Relaxed structures from a DFT study of Pd on Al's site in Al2O3 (R-3c)

They can include metastable forms and reference structures, such as a clean host or a free molecule. Learned potentials proposed many of the starting structures, and made any amorphous part.

A periodic cell (Al75O114Pd, charge -1, net moment 2 μB), relaxed in r2SCAN:
190
Lattice="4.7594 10.9914 -4.332 7.1392 -9.6175 -4.332 -11.8986 -1.3739 -4.332" pbc="T T T"
O -0.733 -1.484 -11.911
O 1.646 0.111 -11.907
O -0.932 1.372 -11.913
Al 0.001 0.003 -11.068
Al -0.001 -2.749 -10.591
Al -2.384 1.371 -10.589
Al 2.383 1.378 -10.588
O -1.654 -5.377 -9.75
O -1.65 -2.858 -9.751
O -3.843 4.109 -9.756
O -1.654 5.376 -9.75
O -3.836 -4.119 -9.739
O 0.917 -4.125 -9.749
O 3.096 -2.869 -9.738
O -4.029 -1.264 -9.738
O 0.716 -1.269 -9.738
O -1.462 -0.001 -9.747
O -4.029 1.259 -9.74
O 0.714 1.266 -9.746
O -1.652 2.855 -9.746
O 3.105 2.874 -9.738
O 0.916 4.13 -9.739
O 5.502 -1.379 -9.612
O 3.193 0.046 -9.612
O 5.581 1.333 -9.612
Al -4.762 -5.491 -8.905
Al -0.004 -5.486 -8.905
Al -2.379 -1.376 -8.909
Al 2.362 -1.383 -8.88
Al 7.155 -1.384 -8.88
Al -4.763 2.743 -8.905
Al 0.002 2.748 -8.907
Al 4.759 2.767 -8.88
Al -2.405 6.843 -8.914
Al -4.783 -8.233 -8.42
Al -2.38 -4.122 -8.424
Al 2.381 -4.124 -8.424
Al -4.758 -0.001 -8.418
Al -0.001 0.003 -8.42
Al 4.759 0 -8.447
Al 9.52 0.003 -8.424
Al -2.378 4.096 -8.42
Al 2.376 4.121 -8.424
Al -4.788 8.235 -8.431
O -1.062 -9.418 -7.642
O -3.18 -8.318 -7.572
O -5.503 -6.747 -7.582
O -0.732 -6.726 -7.588
O -3.306 -5.491 -7.58
O 1.46 -5.494 -7.579
O -5.489 -4.228 -7.575
O -0.729 -4.222 -7.585
O 4.032 -4.229 -7.579
O -3.103 -2.641 -7.592
O 1.647 -2.644 -7.576
O -5.682 -1.372 -7.574
O -0.921 -1.376 -7.582
O 3.826 -1.372 -7.55
O 8.605 -1.373 -7.576
O -3.102 -0.11 -7.588
O 6.414 -0.122 -7.55
O -5.493 1.482 -7.575
O -0.731 1.486 -7.58
O 4.037 1.494 -7.55
O 8.784 1.485 -7.579
O -3.304 2.73 -7.582
O 1.46 2.743 -7.579
O -5.491 4.005 -7.58
O -0.723 4.003 -7.581
O 4.025 4.017 -7.576
O 8.791 4.011 -7.58
O -3.106 5.527 -7.572
O -7.879 5.602 -7.585
O 1.651 5.604 -7.579
O -5.708 6.851 -7.588
O -0.92 6.866 -7.575
O -3.212 7.911 -7.642
O 6.432 -2.659 -7.538
O 1.62 -0.119 -7.538
O 6.225 2.778 -7.538
Pd -2.38 9.618 -6.803
Al -7.146 -6.869 -6.738
Al -2.386 -6.873 -6.746
Al 2.381 -6.873 -6.736
Al -4.752 -2.739 -6.74
Al 0.003 -2.748 -6.738
Al 4.761 -2.742 -6.737
Al 9.517 -2.745 -6.738
Al -7.151 1.377 -6.74
Al -2.378 1.368 -6.738
Al 2.383 1.369 -6.737
Al 7.132 1.373 -6.737
Al -4.755 5.493 -6.746
Al -0.004 5.496 -6.736
Al 4.757 5.493 -6.738
Al 2.381 -9.623 -6.256
Al -4.763 -5.494 -6.256
Al -0.002 -5.494 -6.259
Al 4.758 -5.491 -6.257
Al -2.365 -1.374 -6.268
Al -4.76 2.745 -6.256
Al 0.004 2.747 -6.257
Al -9.527 2.762 -6.268
Al -2.386 6.871 -6.256
Al 2.381 6.87 -6.259
Al 7.13 6.857 -6.268
Al -7.14 -1.374 -6.23
Al 2.383 -1.371 -6.245
Al 7.134 -1.372 -6.245
Al 4.76 2.743 -6.245
O -8.808 -4.035 -5.462
O -4.001 -1.488 -5.462
O -8.61 1.401 -5.462
O 3.119 -8.122 -5.414
O 0.922 -6.856 -5.406
O 5.677 -6.867 -5.414
O -1.652 -5.602 -5.417
O 3.109 -5.603 -5.415
O 7.859 -5.596 -5.424
O -4.024 -4.014 -5.415
O 0.729 -4.012 -5.419
O 5.484 -4.01 -5.408
O -6.215 -2.751 -5.402
O -1.451 -2.749 -5.418
O 3.299 -2.749 -5.407
O -8.795 -1.486 -5.402
O 0.73 -1.489 -5.407
O 5.487 -1.487 -5.399
O -6.409 0.116 -5.402
O -1.637 0.114 -5.424
O 3.108 0.113 -5.399
O -3.83 1.376 -5.418
O 0.923 1.377 -5.408
O 5.682 1.374 -5.399
O -6.411 2.645 -5.415
O -1.647 2.638 -5.414
O 3.108 2.639 -5.407
O -4.036 4.224 -5.407
O 0.731 4.23 -5.415
O 5.484 4.234 -5.408
O -1.455 5.482 -5.414
O 3.3 5.496 -5.419
O 0.74 6.751 -5.406
O 5.483 6.753 -5.418
O 3.113 8.353 -5.417
O 0.936 9.612 -5.406
Al 4.758 -8.245 -4.575
Al -2.37 -4.124 -4.573
Al 2.377 -4.122 -4.577
Al -9.53 0.035 -4.582
Al -4.724 -0.008 -4.582
Al 0.005 0 -4.573
Al 4.759 0 -4.558
Al -2.381 4.124 -4.575
Al 2.38 4.124 -4.577
Al 4.752 8.236 -4.573
Al 2.382 -6.871 -4.088
Al -4.738 -2.768 -4.099
Al 0 -2.748 -4.092
Al 4.757 -2.749 -4.086
Al -7.134 1.403 -4.099
Al -2.36 1.389 -4.088
Al 2.38 1.376 -4.086
Al -0.003 5.494 -4.088
Al 4.759 5.495 -4.092
O -0.913 -4.128 -3.253
O 3.835 -4.129 -3.256
O -3.08 -2.873 -3.256
O 1.643 -2.862 -3.26
O -5.246 -1.242 -3.31
O -0.713 1.269 -3.25
O 1.645 2.865 -3.256
O 3.838 4.129 -3.26
O 1.648 -5.384 -3.25
O -0.724 -1.262 -3.248
O 4.032 -1.263 -3.242
O -3.235 0.042 -3.24
O 1.462 -0.002 -3.243
O -5.488 1.267 -3.243
O 4.028 1.261 -3.242
O -3.106 2.869 -3.249
O -0.922 4.12 -3.248
O 1.651 5.386 -3.25
Al -2.38 -1.368 -2.414
Al 2.382 -1.385 -2.408
Al 0.003 2.753 -2.406
Al 0.002 0.002 -1.924
O 0.914 -1.378 -1.083
O -1.641 -0.111 -1.075
O 0.722 1.492 -1.086
